Relaxed structures from a DFT study of these cases:
- the reaction aniline → C6H6N* + H* (by C-H scission, on the surface's metal atoms) on bare TiN(100)
- the reaction aniline → C6H6N* + H* (by C-H scission, with the H going to the surface's N) on bare TiN(100)
- aniline adsorbed on bare TiN(100)
- the reaction aniline → NHPh* + H* (by N-H scission, with the H going to the surface's N) on bare TiN(100)

They can include metastable forms and reference structures, such as a clean host or a free molecule. Learned potentials proposed many of the starting structures, and made any amorphous part.

A slab (C6H7N53Ti52), relaxed in r2SCAN+rVV10 with the first 52 atoms held:
118
Lattice="10.77 0 0 0 10.77 0 0 0 27.5" pbc="T T F"
N 0 0 6
Ti 2.071 0.414 6
N 4.142 0.828 6
Ti 6.214 1.243 6
N 8.285 1.657 6
Ti 10.356 2.071 6
N 1.657 2.485 6
Ti 3.728 2.9 6
N 5.799 3.314 6
Ti 7.87 3.728 6
N 9.942 4.142 6
Ti 1.243 4.557 6
N 3.314 4.971 6
Ti 5.385 5.385 6
N 7.456 5.799 6
Ti 9.527 6.214 6
N 0.828 6.628 6
Ti 2.9 7.042 6
N 4.971 7.456 6
Ti 7.042 7.87 6
N 9.113 8.285 6
Ti 0.414 8.699 6
N 2.485 9.113 6
Ti 4.557 9.527 6
N 6.628 9.942 6
Ti 8.699 10.356 6
Ti 0 0 8.112
N 2.071 0.414 8.112
Ti 4.142 0.828 8.112
N 6.214 1.243 8.112
Ti 8.285 1.657 8.112
N 10.356 2.071 8.112
Ti 1.657 2.485 8.112
N 3.728 2.9 8.112
Ti 5.799 3.314 8.112
N 7.87 3.728 8.112
Ti 9.942 4.142 8.112
N 1.243 4.557 8.112
Ti 3.314 4.971 8.112
N 5.385 5.385 8.112
Ti 7.456 5.799 8.112
N 9.527 6.214 8.112
Ti 0.828 6.628 8.112
N 2.9 7.042 8.112
Ti 4.971 7.456 8.112
N 7.042 7.87 8.112
Ti 9.113 8.285 8.112
N 0.414 8.699 8.112
Ti 2.485 9.113 8.112
N 4.557 9.527 8.112
Ti 6.628 9.942 8.112
N 8.699 10.356 8.112
N 10.769 -0.001 10.242
Ti 2.07 0.414 10.227
N 4.143 0.829 10.243
Ti 6.222 1.228 10.242
N 8.285 1.656 10.241
Ti 10.353 2.064 10.234
N 1.657 2.484 10.24
Ti 3.731 2.9 10.224
N 5.802 3.311 10.244
Ti 7.87 3.724 10.228
N 9.941 4.141 10.242
Ti 1.242 4.555 10.224
N 3.315 4.97 10.238
Ti 5.388 5.387 10.224
N 7.456 5.802 10.245
Ti 9.525 6.215 10.228
N 0.826 6.629 10.241
Ti 2.896 7.042 10.225
N 4.971 7.457 10.241
Ti 7.043 7.886 10.242
N 9.112 8.286 10.241
Ti 0.408 8.704 10.23
N 2.487 9.114 10.243
Ti 4.57 9.531 10.233
N 6.629 9.941 10.236
Ti 8.688 10.354 10.23
Ti 4.132 0.834 12.233
Ti 8.292 1.654 12.247
Ti 1.655 2.486 12.234
Ti 5.8 3.316 12.237
Ti 9.94 4.146 12.236
Ti 3.313 4.968 12.234
Ti 7.457 5.798 12.238
Ti 0.83 6.626 12.234
Ti 4.964 7.447 12.232
Ti 9.119 8.289 12.247
Ti 2.485 9.112 12.235
Ti 6.616 9.938 12.301
N 8.708 10.358 12.324
Ti 0.008 10.769 12.254
N 2.076 0.418 12.397
N 6.207 1.251 12.401
N 10.362 2.078 12.378
N 3.726 2.902 12.393
N 7.871 3.729 12.401
N 1.243 4.557 12.394
N 5.383 5.383 12.394
N 9.529 6.212 12.401
N 2.899 7.039 12.395
N 7.04 7.861 12.401
N 0.42 8.695 12.38
N 4.546 9.524 12.398
N 6.622 9.94 14.677
H 6.291 9.02 14.941
H 5.951 10.653 14.937
H 7.641 1.575 15.149
C 7.938 10.214 15.098
C 8.366 0.768 15.219
H 8.512 8.141 15.161
C 8.855 9.17 15.225
C 10.65 0.006 15.447
C 9.718 1.041 15.389
H 10.048 2.071 15.449
C 10.205 9.457 15.394
H 0.147 8.642 15.458
H 0.934 0.225 15.564

A slab (C6H7N53Ti52), relaxed in r2SCAN+rVV10 with the first 52 atoms held:
118
Lattice="10.77 0 0 0 10.77 0 0 0 27.5" pbc="T T F"
N 0 0 6
Ti 2.071 0.414 6
N 4.142 0.828 6
Ti 6.214 1.243 6
N 8.285 1.657 6
Ti 10.356 2.071 6
N 1.657 2.485 6
Ti 3.728 2.9 6
N 5.799 3.314 6
Ti 7.87 3.728 6
N 9.942 4.142 6
Ti 1.243 4.557 6
N 3.314 4.971 6
Ti 5.385 5.385 6
N 7.456 5.799 6
Ti 9.527 6.214 6
N 0.828 6.628 6
Ti 2.9 7.042 6
N 4.971 7.456 6
Ti 7.042 7.87 6
N 9.113 8.285 6
Ti 0.414 8.699 6
N 2.485 9.113 6
Ti 4.557 9.527 6
N 6.628 9.942 6
Ti 8.699 10.356 6
Ti 0 0 8.112
N 2.071 0.414 8.112
Ti 4.142 0.828 8.112
N 6.214 1.243 8.112
Ti 8.285 1.657 8.112
N 10.356 2.071 8.112
Ti 1.657 2.485 8.112
N 3.728 2.9 8.112
Ti 5.799 3.314 8.112
N 7.87 3.728 8.112
Ti 9.942 4.142 8.112
N 1.243 4.557 8.112
Ti 3.314 4.971 8.112
N 5.385 5.385 8.112
Ti 7.456 5.799 8.112
N 9.527 6.214 8.112
Ti 0.828 6.628 8.112
N 2.9 7.042 8.112
Ti 4.971 7.456 8.112
N 7.042 7.87 8.112
Ti 9.113 8.285 8.112
N 0.414 8.699 8.112
Ti 2.485 9.113 8.112
N 4.557 9.527 8.112
Ti 6.628 9.942 8.112
N 8.699 10.356 8.112
Ti 2.072 0.417 10.225
N 4.143 0.828 10.242
Ti 6.213 1.242 10.223
N 8.283 1.661 10.243
Ti 10.354 2.071 10.227
N 1.656 2.487 10.241
Ti 3.727 2.903 10.229
N 5.799 3.315 10.239
Ti 7.866 3.744 10.238
N 9.941 4.142 10.242
Ti 1.244 4.557 10.226
N 3.317 4.971 10.242
Ti 5.396 5.393 10.234
N 7.455 5.8 10.237
Ti 9.512 6.21 10.235
N 0.827 6.626 10.243
Ti 2.91 7.039 10.23
N 4.971 7.456 10.243
Ti 7.038 7.854 10.243
N 9.113 8.283 10.242
Ti 0.419 8.696 10.223
N 2.487 9.113 10.241
Ti 4.559 9.522 10.232
N 6.629 9.937 10.243
Ti 8.699 10.353 10.222
N 0 10.769 10.24
Ti 0.002 0.001 12.235
Ti 4.143 0.826 12.237
Ti 8.285 1.655 12.236
Ti 1.659 2.485 12.236
Ti 5.793 3.309 12.231
Ti 9.948 4.14 12.234
Ti 3.311 4.969 12.248
Ti 0.831 6.628 12.235
Ti 9.12 8.291 12.232
Ti 2.483 9.114 12.233
Ti 6.63 9.945 12.234
N 5.377 5.381 12.329
Ti 7.457 5.797 12.303
Ti 4.961 7.456 12.267
N 2.071 0.414 12.394
N 6.213 1.241 12.395
N 10.357 2.07 12.393
N 3.728 2.896 12.394
N 7.872 3.717 12.401
N 1.24 4.554 12.395
N 9.536 6.216 12.403
N 2.892 7.042 12.368
N 7.048 7.883 12.389
N 0.416 8.701 12.395
N 4.556 9.532 12.4
N 8.702 10.358 12.393
N 7.364 5.79 14.665
H 7.799 4.914 14.93
H 7.948 6.569 14.945
H 6.019 8.052 15.007
C 6.023 5.902 15.096
C 5.417 7.161 15.152
H 5.734 3.779 15.273
C 5.262 4.757 15.313
C 4.05 7.263 15.395
H 3.59 8.243 15.434
C 3.891 4.868 15.535
C 3.278 6.115 15.571
H 3.303 3.968 15.677
H 2.211 6.194 15.735

A slab (C6H7N53Ti52), relaxed in r2SCAN+rVV10 with the first 52 atoms held:
118
Lattice="10.77 0 0 0 10.77 0 0 0 27.5" pbc="T T F"
N 0 0 6
Ti 2.071 0.414 6
N 4.142 0.828 6
Ti 6.214 1.243 6
N 8.285 1.657 6
Ti 10.356 2.071 6
N 1.657 2.485 6
Ti 3.728 2.9 6
N 5.799 3.314 6
Ti 7.87 3.728 6
N 9.942 4.142 6
Ti 1.243 4.557 6
N 3.314 4.971 6
Ti 5.385 5.385 6
N 7.456 5.799 6
Ti 9.527 6.214 6
N 0.828 6.628 6
Ti 2.9 7.042 6
N 4.971 7.456 6
Ti 7.042 7.87 6
N 9.113 8.285 6
Ti 0.414 8.699 6
N 2.485 9.113 6
Ti 4.557 9.527 6
N 6.628 9.942 6
Ti 8.699 10.356 6
Ti 0 0 8.112
N 2.071 0.414 8.112
Ti 4.142 0.828 8.112
N 6.214 1.243 8.112
Ti 8.285 1.657 8.112
N 10.356 2.071 8.112
Ti 1.657 2.485 8.112
N 3.728 2.9 8.112
Ti 5.799 3.314 8.112
N 7.87 3.728 8.112
Ti 9.942 4.142 8.112
N 1.243 4.557 8.112
Ti 3.314 4.971 8.112
N 5.385 5.385 8.112
Ti 7.456 5.799 8.112
N 9.527 6.214 8.112
Ti 0.828 6.628 8.112
N 2.9 7.042 8.112
Ti 4.971 7.456 8.112
N 7.042 7.87 8.112
Ti 9.113 8.285 8.112
N 0.414 8.699 8.112
Ti 2.485 9.113 8.112
N 4.557 9.527 8.112
Ti 6.628 9.942 8.112
N 8.699 10.356 8.112
N 0 -0.001 10.237
Ti 2.057 0.412 10.237
N 4.14 0.827 10.244
Ti 6.216 1.24 10.227
N 8.286 1.656 10.239
Ti 10.358 2.055 10.239
N 1.657 2.484 10.242
Ti 3.73 2.899 10.225
N 5.801 3.314 10.24
Ti 7.871 3.73 10.223
N 9.942 4.14 10.245
Ti 1.242 4.553 10.224
N 3.313 4.971 10.24
Ti 5.386 5.387 10.226
N 7.457 5.801 10.241
Ti 9.527 6.222 10.231
N 0.827 6.63 10.243
Ti 2.897 7.042 10.223
N 4.972 7.458 10.24
Ti 7.049 7.876 10.232
N 9.113 8.285 10.242
Ti 0.404 8.713 10.243
N 2.484 9.113 10.243
Ti 4.558 9.529 10.224
N 6.631 9.942 10.243
Ti 8.712 10.351 10.233
Ti 4.145 0.827 12.238
Ti 8.277 1.66 12.231
Ti 1.662 2.491 12.235
Ti 5.798 3.315 12.235
Ti 9.941 4.144 12.237
Ti 3.316 4.974 12.235
Ti 7.455 5.796 12.234
Ti 0.831 6.624 12.234
Ti 4.974 7.457 12.233
Ti 2.495 9.108 12.233
Ti 6.626 9.943 12.249
Ti 10.769 0.002 12.304
Ti 9.103 8.28 12.267
N 8.69 10.357 12.33
N 2.08 0.416 12.404
N 6.212 1.246 12.395
N 10.352 2.081 12.403
N 3.729 2.902 12.393
N 7.869 3.729 12.395
N 1.246 4.557 12.393
N 5.385 5.386 12.396
N 9.529 6.208 12.4
N 2.902 7.04 12.392
N 7.035 7.868 12.367
N 0.426 8.69 12.388
N 4.555 9.526 12.395
N 10.673 10.735 14.665
H 10.719 0.941 14.936
H 0.75 10.254 14.941
H 10.346 8.121 14.992
C 9.439 8.695 15.146
C 9.49 10.092 15.097
C 8.336 0.064 15.328
H 8.375 1.15 15.293
H 8.202 6.97 15.431
C 8.229 8.053 15.398
C 7.065 8.794 15.59
C 7.126 10.183 15.561
H 6.229 0 15.717
H 6.12 8.293 15.762

A slab (C6H7N53Ti52), relaxed in r2SCAN+rVV10 with the first 52 atoms held:
118
Lattice="10.77 0 0 0 10.77 0 0 0 27.5" pbc="T T F"
N 0 0 6
Ti 2.071 0.414 6
N 4.142 0.828 6
Ti 6.214 1.243 6
N 8.285 1.657 6
Ti 10.356 2.071 6
N 1.657 2.485 6
Ti 3.728 2.9 6
N 5.799 3.314 6
Ti 7.87 3.728 6
N 9.942 4.142 6
Ti 1.243 4.557 6
N 3.314 4.971 6
Ti 5.385 5.385 6
N 7.456 5.799 6
Ti 9.527 6.214 6
N 0.828 6.628 6
Ti 2.9 7.042 6
N 4.971 7.456 6
Ti 7.042 7.87 6
N 9.113 8.285 6
Ti 0.414 8.699 6
N 2.485 9.113 6
Ti 4.557 9.527 6
N 6.628 9.942 6
Ti 8.699 10.356 6
Ti 0 0 8.112
N 2.071 0.414 8.112
Ti 4.142 0.828 8.112
N 6.214 1.243 8.112
Ti 8.285 1.657 8.112
N 10.356 2.071 8.112
Ti 1.657 2.485 8.112
N 3.728 2.9 8.112
Ti 5.799 3.314 8.112
N 7.87 3.728 8.112
Ti 9.942 4.142 8.112
N 1.243 4.557 8.112
Ti 3.314 4.971 8.112
N 5.385 5.385 8.112
Ti 7.456 5.799 8.112
N 9.527 6.214 8.112
Ti 0.828 6.628 8.112
N 2.9 7.042 8.112
Ti 4.971 7.456 8.112
N 7.042 7.87 8.112
Ti 9.113 8.285 8.112
N 0.414 8.699 8.112
Ti 2.485 9.113 8.112
N 4.557 9.527 8.112
Ti 6.628 9.942 8.112
N 8.699 10.356 8.112
Ti 2.073 0.413 10.226
N 4.144 0.828 10.241
Ti 6.214 1.244 10.224
N 8.285 1.655 10.245
Ti 10.355 2.067 10.224
N 1.657 2.485 10.24
Ti 3.729 2.901 10.225
N 5.8 3.316 10.241
Ti 7.87 3.736 10.23
N 9.94 4.145 10.243
Ti 1.24 4.556 10.223
N 3.314 4.972 10.24
Ti 5.391 5.391 10.232
N 7.456 5.8 10.243
Ti 9.518 6.227 10.242
N 0.827 6.628 10.243
Ti 2.901 7.043 10.225
N 4.973 7.457 10.243
Ti 7.055 7.866 10.233
N 9.113 8.284 10.237
Ti 0.4 8.696 10.237
N 2.483 9.112 10.244
Ti 4.559 9.524 10.227
N 6.629 9.941 10.239
Ti 8.701 10.34 10.239
N 0 10.769 10.242
Ti 0.005 0.005 12.235
Ti 4.141 0.83 12.236
Ti 8.284 1.66 12.238
Ti 1.659 2.488 12.235
Ti 5.799 3.311 12.234
Ti 9.943 4.139 12.234
Ti 3.316 4.971 12.233
Ti 0.838 6.623 12.233
Ti 4.968 7.457 12.249
Ti 2.489 9.112 12.238
Ti 6.621 9.944 12.231
Ti 7.447 5.796 12.267
N 7.033 7.871 12.328
Ti 9.113 8.286 12.303
N 2.072 0.416 12.393
N 6.211 1.244 12.395
N 10.358 2.072 12.393
N 3.728 2.9 12.396
N 7.872 3.723 12.4
N 1.245 4.555 12.393
N 5.378 5.382 12.367
N 9.538 6.205 12.39
N 2.898 7.04 12.396
N 0.424 8.701 12.403
N 4.555 9.53 12.395
N 8.696 10.366 12.402
N 9.021 8.27 14.664
H 9.862 7.783 14.95
H 9.076 9.249 14.92
H 8.661 5.664 15.012
C 7.828 7.645 15.094
C 7.759 6.25 15.152
C 6.681 8.404 15.307
H 6.735 9.489 15.267
H 6.498 4.542 15.435
C 6.539 5.624 15.393
C 5.46 7.769 15.525
C 5.381 6.381 15.562
H 4.428 5.893 15.723
H 4.568 8.369 15.663

A slab (C6H7N53Ti52), relaxed in r2SCAN+rVV10 with the first 52 atoms held:
118
Lattice="10.77 0 0 0 10.77 0 0 0 27.5" pbc="T T F"
N 0 0 6
Ti 2.071 0.414 6
N 4.142 0.828 6
Ti 6.214 1.243 6
N 8.285 1.657 6
Ti 10.356 2.071 6
N 1.657 2.485 6
Ti 3.728 2.9 6
N 5.799 3.314 6
Ti 7.87 3.728 6
N 9.942 4.142 6
Ti 1.243 4.557 6
N 3.314 4.971 6
Ti 5.385 5.385 6
N 7.456 5.799 6
Ti 9.527 6.214 6
N 0.828 6.628 6
Ti 2.9 7.042 6
N 4.971 7.456 6
Ti 7.042 7.87 6
N 9.113 8.285 6
Ti 0.414 8.699 6
N 2.485 9.113 6
Ti 4.557 9.527 6
N 6.628 9.942 6
Ti 8.699 10.356 6
Ti 0 0 8.112
N 2.071 0.414 8.112
Ti 4.142 0.828 8.112
N 6.214 1.243 8.112
Ti 8.285 1.657 8.112
N 10.356 2.071 8.112
Ti 1.657 2.485 8.112
N 3.728 2.9 8.112
Ti 5.799 3.314 8.112
N 7.87 3.728 8.112
Ti 9.942 4.142 8.112
N 1.243 4.557 8.112
Ti 3.314 4.971 8.112
N 5.385 5.385 8.112
Ti 7.456 5.799 8.112
N 9.527 6.214 8.112
Ti 0.828 6.628 8.112
N 2.9 7.042 8.112
Ti 4.971 7.456 8.112
N 7.042 7.87 8.112
Ti 9.113 8.285 8.112
N 0.414 8.699 8.112
Ti 2.485 9.113 8.112
N 4.557 9.527 8.112
Ti 6.628 9.942 8.112
N 8.699 10.356 8.112
Ti 2.073 0.411 10.229
N 4.143 0.827 10.241
Ti 6.215 1.242 10.226
N 8.286 1.654 10.243
Ti 10.356 2.071 10.222
N 1.656 2.486 10.242
Ti 3.727 2.898 10.225
N 5.799 3.314 10.24
Ti 7.87 3.732 10.222
N 9.94 4.147 10.243
Ti 1.241 4.563 10.234
N 3.312 4.972 10.242
Ti 5.381 5.387 10.224
N 7.457 5.802 10.243
Ti 9.532 6.231 10.244
N 0.828 6.628 10.243
Ti 2.888 7.046 10.23
N 4.972 7.458 10.243
Ti 7.058 7.874 10.235
N 9.115 8.285 10.238
Ti 0.405 8.69 10.233
N 2.484 9.113 10.242
Ti 4.557 9.527 10.226
N 6.629 9.941 10.242
Ti 8.704 10.341 10.239
N 0.001 10.769 10.24
Ti 0.007 0.006 12.232
Ti 4.14 0.827 12.236
Ti 8.285 1.66 12.235
Ti 1.657 2.488 12.237
Ti 5.797 3.312 12.235
Ti 9.94 4.139 12.235
Ti 3.317 4.971 12.234
Ti 7.45 5.793 12.233
Ti 4.968 7.458 12.235
Ti 2.487 9.113 12.25
Ti 6.622 9.945 12.235
Ti 0.839 6.627 12.27
Ti 9.113 8.289 12.304
N 0.423 8.703 12.327
N 2.072 0.418 12.395
N 6.212 1.245 12.393
N 10.356 2.073 12.395
N 3.729 2.9 12.394
N 7.868 3.726 12.394
N 1.243 4.551 12.4
N 5.384 5.384 12.396
N 9.52 6.201 12.389
N 2.908 7.042 12.365
N 7.033 7.868 12.403
N 4.56 9.531 12.396
N 8.698 10.368 12.402
N 9.219 8.307 14.667
H 8.81 9.196 14.932
H 10.513 6.018 15.009
H 8.62 7.546 14.962
C 0.369 6.893 15.145
C 10.562 8.166 15.09
C 0.58 9.293 15.299
H 0.131 10.283 15.26
H 2.171 5.768 15.419
C 1.735 6.759 15.378
C 2.534 7.89 15.544
C 1.95 9.151 15.512
H 2.56 10.037 15.648
H 3.601 7.787 15.697

A slab (C6H7N53Ti52), relaxed in r2SCAN+rVV10 with the first 52 atoms held:
118
Lattice="10.77 0 0 0 10.77 0 0 0 27.5" pbc="T T F"
N 0 0 6
Ti 2.071 0.414 6
N 4.142 0.828 6
Ti 6.214 1.243 6
N 8.285 1.657 6
Ti 10.356 2.071 6
N 1.657 2.485 6
Ti 3.728 2.9 6
N 5.799 3.314 6
Ti 7.87 3.728 6
N 9.942 4.142 6
Ti 1.243 4.557 6
N 3.314 4.971 6
Ti 5.385 5.385 6
N 7.456 5.799 6
Ti 9.527 6.214 6
N 0.828 6.628 6
Ti 2.9 7.042 6
N 4.971 7.456 6
Ti 7.042 7.87 6
N 9.113 8.285 6
Ti 0.414 8.699 6
N 2.485 9.113 6
Ti 4.557 9.527 6
N 6.628 9.942 6
Ti 8.699 10.356 6
Ti 0 0 8.112
N 2.071 0.414 8.112
Ti 4.142 0.828 8.112
N 6.214 1.243 8.112
Ti 8.285 1.657 8.112
N 10.356 2.071 8.112
Ti 1.657 2.485 8.112
N 3.728 2.9 8.112
Ti 5.799 3.314 8.112
N 7.87 3.728 8.112
Ti 9.942 4.142 8.112
N 1.243 4.557 8.112
Ti 3.314 4.971 8.112
N 5.385 5.385 8.112
Ti 7.456 5.799 8.112
N 9.527 6.214 8.112
Ti 0.828 6.628 8.112
N 2.9 7.042 8.112
Ti 4.971 7.456 8.112
N 7.042 7.87 8.112
Ti 9.113 8.285 8.112
N 0.414 8.699 8.112
Ti 2.485 9.113 8.112
N 4.557 9.527 8.112
Ti 6.628 9.942 8.112
N 8.699 10.356 8.112
N -0.001 0.002 10.245
Ti 2.071 0.413 10.225
N 4.142 0.829 10.24
Ti 6.213 1.246 10.223
N 8.284 1.659 10.243
Ti 10.353 2.086 10.237
N 1.655 2.485 10.242
Ti 3.724 2.901 10.224
N 5.802 3.316 10.244
Ti 7.884 3.738 10.243
N 9.941 4.143 10.237
Ti 1.226 4.555 10.24
N 3.312 4.971 10.245
Ti 5.392 5.385 10.23
N 7.457 5.8 10.242
Ti 9.523 6.201 10.232
N 0.827 6.626 10.239
Ti 2.901 7.041 10.224
N 4.973 7.455 10.241
Ti 7.048 7.864 10.232
N 9.114 8.282 10.242
Ti 0.411 8.695 10.228
N 2.485 9.112 10.24
Ti 4.558 9.527 10.225
N 6.629 9.941 10.24
Ti 8.701 10.354 10.225
Ti 4.145 0.827 12.235
Ti 8.279 1.647 12.233
Ti 1.663 2.48 12.235
Ti 5.796 3.313 12.235
Ti 3.315 4.972 12.238
Ti 0.829 6.634 12.233
Ti 4.968 7.457 12.234
Ti 9.114 8.289 12.25
Ti 2.487 9.114 12.235
Ti 6.628 9.939 12.233
Ti -0.001 10.767 12.238
Ti 9.944 4.141 12.304
Ti 7.455 5.81 12.264
N 9.527 6.223 12.327
N 2.074 0.414 12.393
N 6.212 1.241 12.394
N 10.359 2.062 12.402
N 3.729 2.897 12.394
N 7.861 3.718 12.392
N 1.253 4.559 12.403
N 5.38 5.384 12.4
N 2.901 7.044 12.395
N 7.038 7.878 12.365
N 0.417 8.701 12.394
N 4.557 9.527 12.395
N 8.697 10.359 12.397
N 9.916 4.21 14.668
H 9.383 3.391 14.938
H 0.115 4.106 14.944
H 7.326 4.672 15.033
C 9.34 5.428 15.095
C 7.948 5.552 15.16
H 0.457 6.446 15.252
C 10.145 6.546 15.294
C 7.374 6.799 15.387
H 6.294 6.886 15.431
C 9.56 7.794 15.495
C 8.176 7.93 15.532
H 10.195 8.664 15.615
H 7.727 8.905 15.68

A slab (C6H7N53Ti52), relaxed in r2SCAN+rVV10 with the first 52 atoms held:
118
Lattice="10.77 0 0 0 10.77 0 0 0 27.5" pbc="T T F"
N 0 0 6
Ti 2.071 0.414 6
N 4.142 0.828 6
Ti 6.214 1.243 6
N 8.285 1.657 6
Ti 10.356 2.071 6
N 1.657 2.485 6
Ti 3.728 2.9 6
N 5.799 3.314 6
Ti 7.87 3.728 6
N 9.942 4.142 6
Ti 1.243 4.557 6
N 3.314 4.971 6
Ti 5.385 5.385 6
N 7.456 5.799 6
Ti 9.527 6.214 6
N 0.828 6.628 6
Ti 2.9 7.042 6
N 4.971 7.456 6
Ti 7.042 7.87 6
N 9.113 8.285 6
Ti 0.414 8.699 6
N 2.485 9.113 6
Ti 4.557 9.527 6
N 6.628 9.942 6
Ti 8.699 10.356 6
Ti 0 0 8.112
N 2.071 0.414 8.112
Ti 4.142 0.828 8.112
N 6.214 1.243 8.112
Ti 8.285 1.657 8.112
N 10.356 2.071 8.112
Ti 1.657 2.485 8.112
N 3.728 2.9 8.112
Ti 5.799 3.314 8.112
N 7.87 3.728 8.112
Ti 9.942 4.142 8.112
N 1.243 4.557 8.112
Ti 3.314 4.971 8.112
N 5.385 5.385 8.112
Ti 7.456 5.799 8.112
N 9.527 6.214 8.112
Ti 0.828 6.628 8.112
N 2.9 7.042 8.112
Ti 4.971 7.456 8.112
N 7.042 7.87 8.112
Ti 9.113 8.285 8.112
N 0.414 8.699 8.112
Ti 2.485 9.113 8.112
N 4.557 9.527 8.112
Ti 6.628 9.942 8.112
N 8.699 10.356 8.112
Ti 2.068 0.413 10.229
N 4.14 0.831 10.241
Ti 6.21 1.253 10.225
N 8.282 1.665 10.244
Ti 10.349 2.099 10.222
N 1.654 2.49 10.245
Ti 3.723 2.903 10.233
N 5.804 3.319 10.247
Ti 7.888 3.764 10.236
Ti 1.212 4.569 10.225
N 3.317 4.971 10.245
Ti 5.42 5.389 10.225
N 7.46 5.8 10.241
Ti 9.515 6.184 10.247
N 0.822 6.624 10.248
Ti 2.891 7.036 10.238
N 4.971 7.454 10.244
Ti 7.05 7.839 10.227
N 9.115 8.278 10.242
Ti 0.417 8.671 10.236
N 2.485 9.109 10.243
Ti 4.557 9.527 10.229
N 6.629 9.938 10.24
Ti 8.698 10.355 10.224
N 10.768 10.769 10.241
N 9.941 4.142 10.26
Ti 4.14 0.834 12.238
Ti 8.282 1.654 12.233
Ti 1.652 2.487 12.249
Ti 5.798 3.318 12.245
Ti 3.32 4.967 12.233
Ti 4.974 7.454 12.241
Ti 9.102 8.297 12.229
Ti 2.484 9.114 12.239
Ti 6.625 9.95 12.229
Ti -0.001 10.764 12.229
N 10.35 2.055 12.327
N 1.274 4.559 12.292
N 9.514 6.216 12.338
Ti 0.843 6.618 12.336
N 2.067 0.413 12.389
N 6.21 1.245 12.387
N 3.728 2.903 12.392
N 7.873 3.718 12.384
N 5.38 5.384 12.363
N 2.909 7.041 12.399
N 7.038 7.89 12.354
N 0.409 8.703 12.396
N 4.556 9.53 12.389
N 8.695 10.358 12.389
Ti 9.945 4.131 12.468
Ti 7.462 5.804 12.472
H 7.481 5.905 14.232
H 10.247 6.655 14.544
C 10.608 4.016 14.582
N 0.461 6.391 14.579
H 10.175 1.928 14.879
C 0.535 5.077 15.186
H 0.947 7.072 15.154
C 10.701 2.796 15.272
C 1.313 4.93 16.328
C 0.687 2.622 16.432
H 1.844 5.784 16.741
H 0.722 1.653 16.917
C 1.402 3.69 16.952
H 2.011 3.571 17.839
